Relaxed structures: GdSi on Si(001), with segregated Te

The contact is strained to fit the semiconductor's face, in one or more orientations, and the learned potential PET-MAD chose the terminations. DFT then relaxed each cell, with the semiconductor's middle held.

A periodic cell with two interfaces (Gd20Si90Te2), relaxed in r2SCAN:
112
Lattice="7.6929 0 0 0 7.6929 0 -0.012 -2.691 39.4744" pbc="T T T"
Si 0 1.923 0.68
Si 3.846 1.923 0.68
Si 0 5.77 0.68
Si 3.846 5.77 0.68
Si 1.923 1.923 2.04
Si 5.77 1.923 2.04
Si 1.923 5.77 2.04
Si 5.77 5.77 2.04
Si 1.923 0 3.4
Si 5.77 0 3.4
Si 1.923 3.846 3.4
Si 5.77 3.846 3.4
Si 0 0 4.76
Si 3.846 0 4.76
Si 0 3.846 4.76
Si 3.846 3.846 4.76
Si -0.002 1.909 6.122
Si 3.845 1.904 6.11
Si -0.002 5.789 6.13
Si 3.845 5.788 6.127
Si 1.931 1.884 7.472
Si 5.758 1.884 7.473
Si 1.924 5.811 7.496
Si 5.765 5.811 7.496
Si 1.929 3.833 8.755
Si 5.757 3.834 8.755
Si 1.917 0.018 8.933
Si 5.769 0.018 8.933
Si -0.003 3.803 10.053
Si 3.843 3.88 10.095
Si -0.004 0.034 10.328
Si 3.842 0.057 10.329
Si 7.688 5.644 11.468
Si 3.841 2.097 11.616
Si 7.688 2.061 11.626
Si 3.841 5.72 11.56
Si 5.781 5.105 12.748
Si 1.901 5.104 12.751
Si 1.936 2.722 12.975
Si 5.746 2.721 12.974
Si 1.31 6.625 14.421
Si 6.376 6.625 14.418
Gd 3.838 0.966 14.472
Gd -0.003 1.312 14.623
Gd 1.898 3.808 15.802
Gd 5.777 3.812 15.796
Te 3.838 5.999 16.082
Si 7.684 5.936 16.262
Si 3.841 2.194 17.307
Si 7.681 2.255 17.442
Gd 1.869 0.024 17.504
Gd 5.811 0.025 17.508
Si 1.94 2.77 18.841
Si 5.739 2.772 18.859
Gd 3.838 4.942 18.913
Gd 7.683 4.932 18.934
Si 1.915 -1.054 20.331
Si 5.757 -1.059 20.34
Gd 3.837 1.131 20.382
Gd 7.685 1.147 20.386
Gd 1.913 3.862 21.769
Gd 5.761 3.878 21.771
Si 3.84 6.068 21.812
Si 7.684 6.063 21.821
Gd 1.915 0.075 23.223
Gd 5.759 0.066 23.241
Si 3.859 2.238 23.299
Si 7.659 2.24 23.316
Si 1.917 2.749 24.722
Gd 0.037 4.981 24.657
Gd 3.786 4.98 24.654
Si 5.758 2.81 24.857
Si 1.914 -0.931 25.906
Te 5.76 -0.994 26.077
Gd 0.006 1.196 26.37
Gd 3.821 1.192 26.375
Gd 1.908 3.69 27.549
Gd 5.76 4.038 27.699
Si 0.596 -1.62 27.751
Si 3.22 -1.621 27.754
Si 3.852 2.282 29.206
Si 7.662 2.281 29.206
Si 0.003 -0.104 29.427
Si 3.818 -0.105 29.43
Si 5.758 -0.726 30.622
Si 5.757 2.919 30.568
Si 1.91 2.954 30.555
Si 1.91 -0.651 30.709
Si 1.912 4.972 31.881
Si 5.758 4.95 31.884
Si 5.758 1.123 32.072
Si 1.911 1.198 32.111
Si -0.007 4.991 33.29
Si 3.829 4.991 33.29
Si 3.842 1.163 33.406
Si 7.673 1.163 33.406
Si 3.834 -0.768 34.715
Si 7.681 -0.768 34.715
Si 3.834 3.079 34.715
Si 7.681 3.079 34.715
Si 1.911 -0.768 36.075
Si 5.758 -0.768 36.075
Si 1.911 3.079 36.075
Si 5.758 3.079 36.075
Si 1.911 1.155 37.435
Si 5.758 1.155 37.435
Si 1.911 5.002 37.435
Si 5.758 5.002 37.435
Si -0.012 1.155 38.794
Si 3.834 1.155 38.794
Si -0.012 5.002 38.794
Si 3.834 5.002 38.794

A periodic cell with two interfaces (Gd32Si126Te2), relaxed in r2SCAN:
160
Lattice="7.6929 0 0 0 11.5393 0 -1.095 -4.0708 37.7493" pbc="T T T"
Si 0 1.923 0.68
Si 3.846 1.923 0.68
Si 0 5.77 0.68
Si 3.846 5.77 0.68
Si 0 9.616 0.68
Si 3.846 9.616 0.68
Si 1.923 1.923 2.04
Si 5.77 1.923 2.04
Si 1.923 5.77 2.04
Si 5.77 5.77 2.04
Si 1.923 9.616 2.04
Si 5.77 9.616 2.04
Si 1.923 0 3.4
Si 5.77 0 3.4
Si 1.923 3.846 3.4
Si 5.77 3.846 3.4
Si 1.923 7.693 3.4
Si 5.77 7.693 3.4
Si 0 0 4.76
Si 3.846 0 4.76
Si 0 3.846 4.76
Si 3.846 3.846 4.76
Si 0 7.693 4.76
Si 3.846 7.693 4.76
Si 3.816 1.934 6.113
Si 3.836 5.764 6.075
Si -0.023 9.614 6.063
Si -0.005 1.937 6.155
Si 0.035 5.76 6.173
Si 3.866 9.608 6.151
Si 5.716 5.791 7.433
Si 1.862 9.544 7.407
Si 1.933 1.931 7.54
Si 5.717 1.994 7.477
Si 5.836 9.634 7.513
Si 2.017 5.71 7.552
Si 1.915 -0.1 8.759
Si 5.814 0.081 8.818
Si 2.049 7.682 8.841
Si 5.897 7.667 8.83
Si 5.723 3.929 8.854
Si 2.102 3.813 9.017
Si 3.825 -0.73 9.997
Si -0.005 4.479 10.017
Si 0.152 6.887 10.049
Si 3.987 8.394 10.088
Si 0.08 0.35 10.158
Si 4.125 3.758 10.638
Te 6.915 9.837 11.684
Gd 5.548 1.159 11.801
Gd 1.734 2.412 11.781
Gd 5.69 6.744 11.935
Si 2.903 5.404 11.972
Gd 1.872 8.194 12.023
Si 2.901 -0.365 12.139
Si 6.764 3.853 12.118
Si -0.288 2.388 13.936
Gd 4.563 3.809 13.923
Gd 4.684 9.585 13.949
Gd 0.766 -0.457 14.02
Si 3.564 0.992 13.966
Gd 0.819 5.302 13.997
Si 3.581 6.677 13.987
Si -0.282 8.041 14.111
Si 3.011 -0.537 15.935
Gd 5.76 0.88 15.915
Gd 1.91 2.429 15.935
Si 6.821 3.802 15.927
Si 6.829 9.553 15.948
Si 2.983 5.257 15.973
Gd 5.748 6.63 15.993
Gd 1.913 8.19 15.952
Gd 0.805 -0.48 17.87
Si 3.563 0.905 17.875
Si -0.293 2.372 17.862
Gd 4.641 3.751 17.887
Gd 0.791 5.293 17.916
Si 3.559 6.701 17.926
Gd 4.647 9.522 17.902
Si -0.284 8.137 17.951
Gd 5.751 0.856 19.841
Gd 1.934 2.405 19.814
Si 6.843 3.779 19.846
Si 6.84 -1.979 19.872
Si 3.002 -0.522 19.87
Si 2.994 5.257 19.854
Gd 5.755 6.644 19.891
Gd 1.908 8.191 19.888
Si -0.192 2.199 21.665
Gd 0.838 -0.478 21.843
Si 3.569 0.943 21.845
Gd 4.606 3.733 21.77
Gd 0.804 5.288 21.809
Si 3.534 6.675 21.838
Gd 4.639 -1.982 21.871
Si -0.286 8.147 21.852
Si 6.866 -1.874 23.812
Gd 5.816 0.942 23.82
Si 2.985 5.137 23.837
Gd 5.679 6.766 23.775
Gd 1.914 8.171 23.832
Si 2.985 -0.482 23.866
Gd 1.872 2.37 23.931
Te 6.699 3.957 23.931
Si 3.548 6.669 25.625
Si -0.32 8.116 25.611
Gd 4.721 -1.919 25.811
Si 3.612 0.813 25.762
Gd 0.864 5.196 25.921
Gd 0.837 -0.65 26.16
Gd 4.727 3.956 26.285
Si -0.109 2.298 26.468
Si 5.794 0.741 26.871
Si 2.623 2.233 27.426
Si 2.663 -2.85 27.574
Si 6.544 6.194 27.661
Si 6.641 -2.928 27.812
Si 2.824 6.288 27.84
Si 4.563 1.641 28.738
Si 0.736 1.755 28.702
Si 4.591 -2.213 28.897
Si 0.858 -2.225 29.001
Si 0.779 5.605 28.963
Si 4.728 5.605 29.061
Si 0.79 -0.168 30.164
Si 4.599 -0.227 30.197
Si 4.745 3.543 30.205
Si 0.829 3.598 30.201
Si 0.867 7.45 30.399
Si 4.704 7.513 30.391
Si 2.704 -0.219 31.595
Si 6.555 -0.216 31.567
Si 2.776 3.601 31.571
Si 6.628 3.618 31.617
Si 2.783 7.47 31.704
Si 6.625 7.473 31.697
Si 2.751 -2.148 32.99
Si 6.598 -2.148 32.99
Si 2.751 1.699 32.99
Si 6.598 1.699 32.99
Si 2.751 5.545 32.99
Si 6.598 5.545 32.99
Si 0.828 -2.148 34.349
Si 4.675 -2.148 34.349
Si 0.828 1.699 34.349
Si 4.675 1.699 34.349
Si 0.828 5.545 34.349
Si 4.675 5.545 34.349
Si 0.828 -0.224 35.709
Si 4.675 -0.224 35.709
Si 0.828 3.622 35.709
Si 4.675 3.622 35.709
Si 0.828 7.469 35.709
Si 4.675 7.469 35.709
Si 2.751 -0.224 37.069
Si 6.598 -0.224 37.069
Si 2.751 3.622 37.069
Si 6.598 3.622 37.069
Si 2.751 7.469 37.069
Si 6.598 7.469 37.069

A periodic cell with two interfaces (Gd30Si120Te2), relaxed in r2SCAN:
152
Lattice="7.6929 0 0 0 11.5393 0 1.9226 2.0827 36.6933" pbc="T T T"
Si 3.846 1.923 0.68
Si 7.693 1.923 0.68
Si 3.846 5.77 0.68
Si 7.693 5.77 0.68
Si 3.846 9.616 0.68
Si 7.693 9.616 0.68
Si 1.923 1.923 2.04
Si 5.77 1.923 2.04
Si 1.923 5.77 2.04
Si 5.77 5.77 2.04
Si 1.923 9.616 2.04
Si 5.77 9.616 2.04
Si 1.923 3.846 3.4
Si 5.77 3.846 3.4
Si 1.923 7.693 3.4
Si 5.77 7.693 3.4
Si 1.923 11.539 3.4
Si 5.77 11.539 3.4
Si 3.846 3.846 4.76
Si 7.693 3.846 4.76
Si 3.846 7.693 4.76
Si 7.693 7.693 4.76
Si 3.846 11.539 4.76
Si 7.693 11.539 4.76
Si 3.855 5.772 6.126
Si 7.705 5.787 6.085
Si 3.838 9.614 6.075
Si 7.681 9.615 6.079
Si 3.848 1.908 6.17
Si 7.69 1.909 6.181
Si 1.913 9.598 7.398
Si 5.756 9.598 7.406
Si 1.907 5.771 7.462
Si 5.813 5.782 7.452
Si 1.93 1.875 7.574
Si 5.761 1.874 7.579
Si 5.857 3.895 8.845
Si 1.899 7.722 8.797
Si 5.752 7.723 8.808
Si 1.888 3.88 8.869
Si 1.911 11.396 8.897
Si 5.752 11.388 8.905
Si 3.88 4.509 9.96
Si 3.808 8.219 10.146
Si 7.676 8.225 10.145
Si 3.804 10.644 10.221
Si 7.699 10.654 10.185
Si 7.722 3.797 10.344
Gd 1.875 6.235 11.61
Gd 5.628 6.285 11.633
Gd 5.745 0.701 11.781
Gd 1.905 0.893 11.792
Te 4.109 3.213 12.164
Gd 3.75 9.374 12.897
Gd 7.638 9.399 12.872
Gd 7.426 3.629 13.127
Si 7.619 0.831 14.029
Si 7.588 6.547 13.985
Si 3.719 6.563 13.985
Si 3.767 12.179 14.133
Si 1.824 5.121 14.594
Si 1.83 10.84 14.6
Si 5.698 10.814 14.605
Si 5.624 5.223 14.695
Gd 1.867 2.315 15.733
Gd 1.796 8.066 15.737
Gd 5.682 8.076 15.747
Gd 5.628 2.303 15.752
Gd 3.725 5.213 16.919
Gd 7.587 5.187 16.868
Gd 3.756 10.916 16.897
Gd 7.601 10.941 16.891
Si 7.59 2.219 18.007
Si 3.752 2.254 18.019
Si 3.745 7.998 18.023
Si 7.585 7.991 18.02
Si 1.808 3.677 18.618
Si 5.678 3.688 18.617
Si 1.82 9.428 18.622
Si 5.679 9.451 18.632
Gd 1.794 6.466 19.73
Gd 5.673 6.491 19.772
Gd 1.832 12.303 19.75
Gd 5.68 12.279 19.753
Gd 3.763 3.611 20.889
Gd 7.565 3.614 20.913
Gd 3.707 9.388 20.883
Gd 7.635 9.363 20.916
Si 3.701 6.473 21.959
Si 7.591 6.566 22.061
Si 3.776 12.42 22.057
Si 7.603 12.387 22.054
Si 1.846 11.047 22.525
Si 5.698 10.86 22.631
Si 1.799 5.126 22.671
Si 5.663 5.144 22.673
Gd 5.497 8.063 23.54
Gd 1.827 2.319 23.769
Gd 5.721 2.294 23.795
Te 2.194 8.477 24.517
Gd 7.677 10.8 24.875
Gd 3.825 11.001 24.888
Gd 3.702 5.415 25.04
Gd 7.644 5.454 25.057
Si 5.803 7.9 26.333
Si 1.886 3.477 26.532
Si 5.757 3.471 26.532
Si 1.882 12.591 26.456
Si 5.779 12.581 26.492
Si 1.959 7.19 26.724
Si 3.939 7.802 27.838
Si 7.659 7.818 27.815
Si 3.831 11.847 27.775
Si 7.683 11.841 27.785
Si 3.831 3.975 27.872
Si 7.671 3.976 27.886
Si 3.84 9.823 29.107
Si 7.7 9.824 29.114
Si 3.892 5.916 29.233
Si 7.678 5.927 29.225
Si 3.833 2.1 29.277
Si 7.684 2.1 29.288
Si 1.926 9.79 30.519
Si 5.768 9.79 30.509
Si 1.916 2.084 30.613
Si 5.758 2.083 30.61
Si 1.934 5.926 30.563
Si 5.783 5.912 30.605
Si 1.923 4.006 31.934
Si 5.769 4.006 31.934
Si 1.923 7.852 31.934
Si 5.769 7.852 31.934
Si 1.923 11.699 31.934
Si 5.769 11.699 31.934
Si 3.846 4.006 33.293
Si 7.692 4.006 33.293
Si 3.846 7.852 33.293
Si 7.692 7.852 33.293
Si 3.846 11.699 33.293
Si 7.692 11.699 33.293
Si 3.846 2.083 34.653
Si 7.692 2.083 34.653
Si 3.846 5.929 34.653
Si 7.692 5.929 34.653
Si 3.846 9.776 34.653
Si 7.692 9.776 34.653
Si 1.923 2.083 36.013
Si 5.769 2.083 36.013
Si 1.923 5.929 36.013
Si 5.769 5.929 36.013
Si 1.923 9.776 36.013
Si 5.769 9.776 36.013
